Relaxed structures: Cmc21 Sr2Nb2O7(010) on I-42d CuInSe2(110)

2 cells of Sr2Nb2O7(010) on 1 of CuInSe2(110), with [10-1] along [1-11]; the film is strained by +3.3% and +1.6% in the plane and −1.4% along its normal. The learned potential PET-MAD placed the film on the substrate, for up to three pairs of terminations. DFT then relaxed up to 6 Å on each side of the interface, with the rest of the substrate held and the rest of the film rigid, and the same atoms of each slab alone.

The interface (11 Cu, 11 In, 16 Nb, 56 O, 22 Se and 16 Sr atoms), relaxed in r2SCAN+rVV10:
132
Lattice="7.1032 0 0 -2.3901 6.689 0 0 0 60.48" pbc="T T F"
Se 2.552 0.927 6.748
Se 4.715 4.078 6.915
Cu 2.667 3.074 7.637
In -1.908 6.515 7.62
Cu 3.309 0.126 8.857
Se 1.193 4.343 8.96
In 5.916 3.265 9.062
Se 5.732 0.689 9.193
Se 2.285 0.762 10.961
In 2.359 3.377 11.084
Cu 4.705 6.684 11.068
Se 4.801 4.273 11.219
Se 5.988 0.937 13.009
In 3.552 0 13.133
Cu -1.195 3.345 13.133
Se 1.099 4.08 13.256
Se 4.65 4.08 15.055
In 0 0 15.178
Cu 2.357 3.345 15.178
Se 2.436 0.937 15.302
Se 1.241 4.282 17.1
Cu 3.552 0 17.224
In -1.195 3.345 17.224
Se 5.845 0.735 17.348
Se 2.294 0.735 19.146
Cu 0 0 19.27
In 2.357 3.345 19.27
Se 4.793 4.282 19.393
Se 5.988 0.937 21.192
In 3.552 0 21.315
Cu -1.195 3.345 21.315
Se 1.099 4.08 21.439
Se 4.629 4.1 23.197
In 7.089 0.017 23.381
Cu 2.341 3.351 23.372
Se 2.424 0.943 23.466
In -1.175 3.357 25.315
Se 1.251 4.303 25.3
Cu 3.491 0.029 25.405
Se 5.789 0.762 25.535
In 2.487 3.126 27.276
Cu -0.004 0.042 27.367
Se 2.316 0.619 27.382
Se 4.793 4.292 27.45
O 6.413 0.434 29.336
O 1.688 3.76 29.257
Sr 1.665 6.353 29.785
Sr -0.688 2.977 29.883
O 3.999 2.202 29.981
O -0.727 5.502 30.025
Nb -2.015 6.512 30.745
Nb 2.723 3.166 30.772
O 1.286 1.552 31.039
O 3.61 4.886 31.046
O 0.984 4.209 32.05
O 5.758 0.913 32.057
O 3.341 2.579 32.642
O -1.408 5.921 32.656
Nb 4.861 1.609 33.497
Nb 0.107 4.954 33.487
Sr 1.289 1.587 33.657
O 5.867 3.278 33.714
Sr 3.65 4.932 33.665
O 1.134 6.614 33.696
O 5.97 0.687 34.813
O 1.223 4.032 34.813
O 3.606 2.362 35.249
O -1.141 5.707 35.249
O 1.14 1.603 36.335
O 3.497 4.947 36.335
Sr -1.074 3.259 36.407
Sr 1.283 6.604 36.407
Nb 2.506 3.295 36.562
Nb -2.241 6.639 36.562
O 5.728 0.886 37.453
O 0.981 4.231 37.453
O 3.367 2.554 37.993
O -1.38 5.899 37.993
O -1.12 3.217 39.02
O 1.237 6.561 39.02
Nb 5.048 1.532 39.303
Nb 0.302 4.876 39.303
O 6.233 0.593 40.309
O 1.486 3.937 40.309
Sr 1.633 1.336 40.437
Sr 3.99 4.681 40.437
O 3.974 2.158 40.689
O -0.773 5.502 40.689
O 0.42 2.159 42.501
O 2.776 5.504 42.501
Sr 5.18 1.337 42.753
Sr 0.433 4.681 42.753
O 2.676 0.592 42.882
O 5.032 3.936 42.882
Nb 1.49 1.53 43.889
Nb 3.847 4.874 43.889
O 2.434 3.213 44.172
O -2.313 6.557 44.172
O -0.176 2.551 45.206
O 2.181 5.895 45.206
O 2.177 0.883 45.74
O 4.534 4.227 45.74
Nb -1.043 3.298 46.63
Nb 1.313 6.642 46.63
Sr 2.475 3.258 46.782
Sr -2.272 6.603 46.782
O 4.693 1.602 46.857
O -0.054 4.946 46.857
O 0.044 2.36 47.949
O 2.401 5.704 47.949
O 2.427 0.69 48.384
O 4.784 4.035 48.384
O 2.323 3.28 49.486
O 4.68 6.625 49.486
Sr 4.847 1.597 49.573
Sr 0.1 4.941 49.573
Nb 1.302 1.629 49.689
Nb 3.659 4.974 49.689
O -0.192 2.576 50.583
O 2.165 5.92 50.583
O 2.163 0.905 51.137
O 4.52 4.25 51.137
O 4.901 1.504 52.179
O 0.154 4.848 52.179
Nb -0.793 3.122 52.53
Nb 1.564 6.466 52.53
Sr 2.909 2.97 53.092
Sr -1.838 6.315 53.092
O 0.469 2.179 53.404
O 2.825 5.523 53.404
O 2.811 0.48 53.763
O 5.167 3.825 53.763

The strained slab of Cmc21 Sr2Nb2O7(010) alone (16 Nb, 56 O and 16 Sr atoms), relaxed in r2SCAN+rVV10:
88
Lattice="7.1032 0 0 -2.3901 6.689 0 0 0 38.4" pbc="T T F"
O 6.336 0.491 7.034
O 1.589 3.835 7.034
O 3.972 2.188 7.404
O -0.774 5.535 7.404
Sr -0.687 2.974 7.688
Sr 1.671 6.318 7.688
Nb 2.705 3.12 8.282
Nb -2.042 6.465 8.282
O 1.317 1.521 8.631
O 3.676 4.864 8.629
O 5.721 0.896 9.672
O 0.978 4.245 9.672
O 3.359 2.57 10.214
O -1.387 5.914 10.214
Nb 4.838 1.621 11.114
Nb 0.092 4.966 11.114
Sr 1.288 1.59 11.235
Sr 3.644 4.935 11.234
O 5.866 3.283 11.312
O 1.118 6.629 11.314
O 5.963 0.688 12.417
O 1.217 4.033 12.417
O 3.6 2.363 12.853
O -1.147 5.708 12.853
O 1.134 1.604 13.939
O 3.491 4.948 13.939
Sr -1.08 3.26 14.011
Sr 1.277 6.605 14.011
Nb 2.5 3.296 14.166
Nb -2.247 6.64 14.166
O 5.722 0.887 15.057
O 0.975 4.232 15.057
O 3.361 2.555 15.597
O -1.386 5.9 15.597
O -1.126 3.218 16.624
O 1.231 6.562 16.624
Nb 5.042 1.533 16.907
Nb 0.296 4.877 16.907
O 6.227 0.594 17.913
O 1.48 3.938 17.913
Sr 1.627 1.337 18.041
Sr 3.984 4.681 18.041
O 3.968 2.159 18.293
O -0.779 5.503 18.293
O 0.414 2.16 20.105
O 2.77 5.505 20.105
Sr 5.174 1.337 20.356
Sr 0.427 4.682 20.356
O 2.67 0.593 20.486
O 5.026 3.937 20.486
Nb 1.484 1.531 21.492
Nb 3.841 4.875 21.492
O 2.428 3.214 21.776
O -2.319 6.558 21.776
O -0.182 2.552 22.809
O 2.175 5.896 22.809
O 2.171 0.884 23.344
O 4.528 4.228 23.344
Nb -1.049 3.299 24.234
Nb 1.307 6.643 24.234
Sr 2.469 3.259 24.386
Sr -2.278 6.604 24.386
O 4.687 1.603 24.461
O -0.06 4.947 24.461
O 0.038 2.361 25.553
O 2.395 5.705 25.553
O 2.421 0.691 25.988
O 4.778 4.035 25.988
O 2.317 3.281 27.09
O 4.674 6.626 27.09
Sr 4.841 1.598 27.177
Sr 0.094 4.942 27.177
Nb 1.296 1.63 27.293
Nb 3.653 4.975 27.293
O -0.198 2.577 28.187
O 2.159 5.921 28.187
O 2.158 0.907 28.741
O 4.514 4.251 28.741
O 4.895 1.505 29.783
O 0.148 4.849 29.783
Nb -0.799 3.123 30.134
Nb 1.558 6.467 30.134
Sr 2.903 2.971 30.696
Sr -1.844 6.316 30.696
O 0.463 2.18 31.008
O 2.819 5.524 31.008
O 2.805 0.481 31.367
O 5.161 3.826 31.367
